Relaxed surfaces of BiBaCs (F-43m)

Miller indices refer to the conventional cell with roughly a = 8.7 Å. A slab's termination, or an adsorbate's site, needn't be the most stable one. Unless it was free, the lattice is the bulk crystal's, which may come from another functional.

A (111) slab (3 Ba, 3 Bi and 3 Cs atoms), relaxed in r2SCAN+rVV10 with the first 3 atoms held:
9
Lattice="6.1161 0 0 -3.058 5.2967 0 0 0 28.8644" pbc="T T F"
Ba 0 0 13.184
Bi 0 3.531 14.432
Cs 3.058 1.766 15.681
Ba 3.058 1.766 8.419
Bi 0 0 9.222
Cs 0 3.531 10.708
Ba 0 3.531 18.334
Bi 3.058 1.766 19.439
Cs 0 0 21.235

A (110) slab (5 Ba, 5 Bi and 5 Cs atoms), relaxed in r2SCAN+rVV10:
15
Lattice="6.1161 0 0 0 8.6495 0 0 0 28.6122" pbc="T T F"
Cs 3.058 6.225 7.513
Bi 0 8.624 8.414
Ba 3.058 1.584 8.962
Bi 3.058 4.518 11.15
Ba 0 6.611 11.243
Cs 0 2.455 11.335
Bi 0 0.202 14.306
Ba 3.058 2.349 14.306
Cs 3.058 6.649 14.306
Cs 0 2.455 17.277
Ba 0 6.611 17.369
Bi 3.058 4.518 17.462
Ba 3.058 1.584 19.65
Bi 0 8.624 20.199
Cs 3.058 6.225 21.099

A (331) slab (8 Ba, 8 Bi and 8 Cs atoms), relaxed in r2SCAN+rVV10 with the first 10 atoms held:
24
Lattice="6.1161 0 0 3.058 13.3297 0 0 0 31.2624" pbc="T T F"
Bi 6.116 9.822 12.655
Cs 3.058 7.717 13.151
Ba 3.058 3.508 14.143
Bi 6.116 1.403 14.639
Cs 6.116 12.628 15.135
Ba 6.116 8.419 16.127
Bi 3.058 6.314 16.623
Cs 6.116 4.209 17.119
Ba 0 0 18.112
Bi 6.116 11.225 18.608
Cs 6.116 10.847 8.673
Ba 3.058 1.786 8.777
Bi 3.058 13.293 8.902
Bi 3.058 4.927 10.617
Ba 6.116 6.732 10.801
Cs 6.116 2.842 11.258
Ba 3.058 11.915 12.179
Cs 3.058 9.182 19.017
Ba 3.058 4.548 20.024
Bi 6.116 2.589 20.525
Ba 6.116 8.655 21.431
Cs 3.058 0.395 21.675
Bi 3.058 7.209 22.295
Cs 6.116 4.948 23.629

A (211) slab (18 Ba, 18 Bi and 18 Cs atoms), relaxed in r2SCAN+rVV10 with the first 24 atoms held:
54
Lattice="12.2322 0 0 0 14.9813 0 0 0 32.2701" pbc="T T F"
Bi 0 0 13.487
Bi 6.116 0 13.487
Cs 0 3.745 13.487
Cs 6.116 3.745 13.487
Ba 0 11.236 13.487
Ba 6.116 11.236 13.487
Ba 3.058 6.242 15.252
Ba 9.174 6.242 15.252
Bi 3.058 9.988 15.252
Bi 9.174 9.988 15.252
Cs 3.058 13.733 15.252
Cs 9.174 13.733 15.252
Ba 0 1.248 17.018
Ba 6.116 1.248 17.018
Bi 0 4.994 17.018
Bi 6.116 4.994 17.018
Cs 0 8.739 17.018
Cs 6.116 8.739 17.018
Bi 3.058 0 18.783
Bi 9.174 0 18.783
Cs 3.058 3.745 18.783
Cs 9.174 3.745 18.783
Ba 3.058 11.236 18.783
Ba 9.174 11.236 18.783
Cs 3.053 3.183 7.826
Bi 3.055 14.642 8.709
Ba 3.057 11.255 8.754
Cs 6.602 13.727 9.553
Cs 11.742 13.727 9.553
Bi 0.173 9.981 10.175
Bi 5.94 9.982 10.18
Ba 0.003 6.544 10.438
Ba 6.112 6.544 10.438
Bi 3.058 4.855 11.465
Cs 9.174 9.019 11.517
Bi 9.174 5.092 11.736
Ba 3.06 1.09 11.781
Cs 3.055 8.567 11.932
Ba 9.172 1.554 12.428
Cs 0 13.721 20.268
Bi 6.119 9.996 20.513
Ba 0.002 6.321 20.609
Ba 6.117 6.158 20.678
Bi -0.001 10.045 20.841
Cs 6.114 13.721 21.025
Ba 2.596 1.718 22.028
Ba 9.64 1.716 22.031
Bi 2.949 5.128 22.243
Bi 9.286 5.126 22.242
Cs 3.293 8.815 22.882
Cs 8.942 8.814 22.884
Ba 0.009 12.046 23.667
Bi 0.004 0.341 23.811
Cs 0.003 4.252 24.763
